Relaxed structures: P63/mmc Ta2GaC(0001) on P63/mmc BN(0001)

9 cells of Ta2GaC(0001) on 13 of BN(0001), with [2-1-10] along [7-5-20]; the film is strained by −2.9% and −2.9% in the plane and +2.6% along its normal. The learned potential PET-MAD placed the film on the substrate, for up to three pairs of terminations. DFT then relaxed up to 6 Å on each side of the interface, with the rest of the substrate held and the rest of the film rigid, and the same atoms of each slab alone.

The strained slab of P63/mmc Ta2GaC(0001) alone (18 C, 18 Ga and 36 Ta atoms), relaxed in r2SCAN+rVV10:
72
Lattice="-2.5023 8.6682 0 -6.2557 -6.5011 0 0 0 25.6" pbc="T T F"
Ta -4.565 -4.14 6.987
Ta -2.48 -1.973 6.987
Ta -5.4 -1.251 6.987
Ta -0.395 0.194 6.987
Ta -3.314 0.916 6.987
Ta -6.234 1.639 6.987
Ta -1.229 3.083 6.987
Ta -4.148 3.806 6.987
Ta -2.063 5.973 6.987
C -6.238 -4.638 8.223
C -4.153 -2.471 8.223
C -7.072 -1.749 8.223
C -2.067 -0.304 8.223
C -4.987 0.418 8.223
C -7.906 1.14 8.223
C -2.901 2.585 8.223
C -5.821 3.307 8.223
C -3.735 5.475 8.223
Ta -5.824 -2.966 9.504
Ta -3.739 -0.799 9.504
Ta -6.658 -0.076 9.504
Ta -1.653 1.368 9.504
Ta -4.573 2.091 9.504
Ta -7.492 2.813 9.504
Ta -2.487 4.258 9.504
Ta -5.407 4.98 9.504
Ta -3.322 7.147 9.504
Ga -4.57 -4.161 11.709
Ga -2.485 -1.994 11.709
Ga -5.404 -1.271 11.709
Ga -0.4 0.174 11.709
Ga -3.319 0.896 11.709
Ga -6.238 1.618 11.709
Ga -1.234 3.063 11.709
Ga -4.153 3.785 11.709
Ga -2.068 5.952 11.709
Ta -5.821 -2.952 13.9
Ta -3.736 -0.785 13.9
Ta -6.655 -0.063 13.9
Ta -1.651 1.382 13.9
Ta -4.57 2.104 13.9
Ta -7.489 2.827 13.9
Ta -2.485 4.272 13.9
Ta -5.404 4.994 13.9
Ta -3.319 7.161 13.9
C -6.235 -4.639 15.198
C -4.15 -2.472 15.198
C -7.069 -1.749 15.198
C -2.065 -0.304 15.198
C -4.984 0.418 15.198
C -7.903 1.14 15.198
C -2.899 2.585 15.198
C -5.818 3.307 15.198
C -3.733 5.474 15.198
Ta -4.566 -4.155 16.48
Ta -2.481 -1.988 16.48
Ta -5.4 -1.266 16.48
Ta -0.396 0.179 16.48
Ta -3.315 0.901 16.48
Ta -6.234 1.624 16.48
Ta -1.23 3.068 16.48
Ta -4.149 3.791 16.48
Ta -2.064 5.958 16.48
Ga -5.814 -2.952 18.669
Ga -3.729 -0.785 18.669
Ga -6.649 -0.063 18.669
Ga -1.644 1.382 18.669
Ga -4.563 2.104 18.669
Ga -7.483 2.827 18.669
Ga -2.478 4.271 18.669
Ga -5.397 4.994 18.669
Ga -3.312 7.161 18.669

The strained slab of P63/mmc Ta2GaC(0001) alone (18 C, 18 Ga and 36 Ta atoms), relaxed in r2SCAN+rVV10:
72
Lattice="-2.5023 8.6682 0 -6.2557 -6.5011 0 0 0 25.6" pbc="T T F"
Ga -6.57 -4.852 6.902
Ga -4.484 -2.69 6.9
Ga -7.404 -1.967 6.904
Ga -2.394 -0.521 6.901
Ga -5.318 0.202 6.896
Ga -8.242 0.923 6.903
Ga -3.231 2.373 6.902
Ga -6.147 3.093 6.9
Ga -4.063 5.26 6.906
Ta -6.157 -3.184 9.156
Ta -4.071 -1.017 9.153
Ta -6.991 -0.295 9.154
Ta -1.986 1.15 9.154
Ta -4.905 1.872 9.154
Ta -7.825 2.595 9.152
Ta -2.82 4.039 9.157
Ta -5.739 4.762 9.155
Ta -3.655 6.928 9.157
C -4.906 -4.391 10.418
C -2.822 -2.223 10.419
C -5.74 -1.501 10.418
C -0.735 -0.056 10.418
C -3.655 0.666 10.418
C -6.575 1.388 10.417
C -1.57 2.832 10.419
C -4.489 3.555 10.418
C -2.403 5.722 10.419
Ta -6.577 -4.881 11.691
Ta -4.492 -2.714 11.691
Ta -7.411 -1.992 11.691
Ta -2.406 -0.547 11.691
Ta -5.326 0.175 11.691
Ta -8.245 0.898 11.691
Ta -3.24 2.342 11.691
Ta -6.16 3.064 11.691
Ta -4.075 5.231 11.691
Ga -6.155 -3.179 13.894
Ga -4.07 -1.012 13.894
Ga -6.99 -0.29 13.894
Ga -1.985 1.155 13.894
Ga -4.904 1.877 13.894
Ga -7.824 2.599 13.894
Ga -2.819 4.044 13.894
Ga -5.738 4.767 13.894
Ga -3.653 6.934 13.894
Ta -6.574 -4.864 16.071
Ta -4.489 -2.697 16.071
Ta -7.408 -1.974 16.071
Ta -2.403 -0.529 16.071
Ta -5.323 0.193 16.071
Ta -8.242 0.915 16.071
Ta -3.237 2.36 16.071
Ta -6.157 3.082 16.071
Ta -4.072 5.249 16.071
C -4.903 -4.381 17.374
C -2.817 -2.214 17.374
C -5.737 -1.491 17.374
C -0.732 -0.047 17.374
C -3.652 0.676 17.374
C -6.571 1.398 17.374
C -1.566 2.843 17.374
C -4.486 3.565 17.374
C -2.4 5.732 17.374
Ta -6.156 -3.177 18.672
Ta -4.071 -1.01 18.672
Ta -6.99 -0.287 18.672
Ta -1.986 1.157 18.672
Ta -4.905 1.88 18.672
Ta -7.825 2.602 18.672
Ta -2.82 4.047 18.672
Ta -5.739 4.769 18.672
Ta -3.654 6.936 18.672
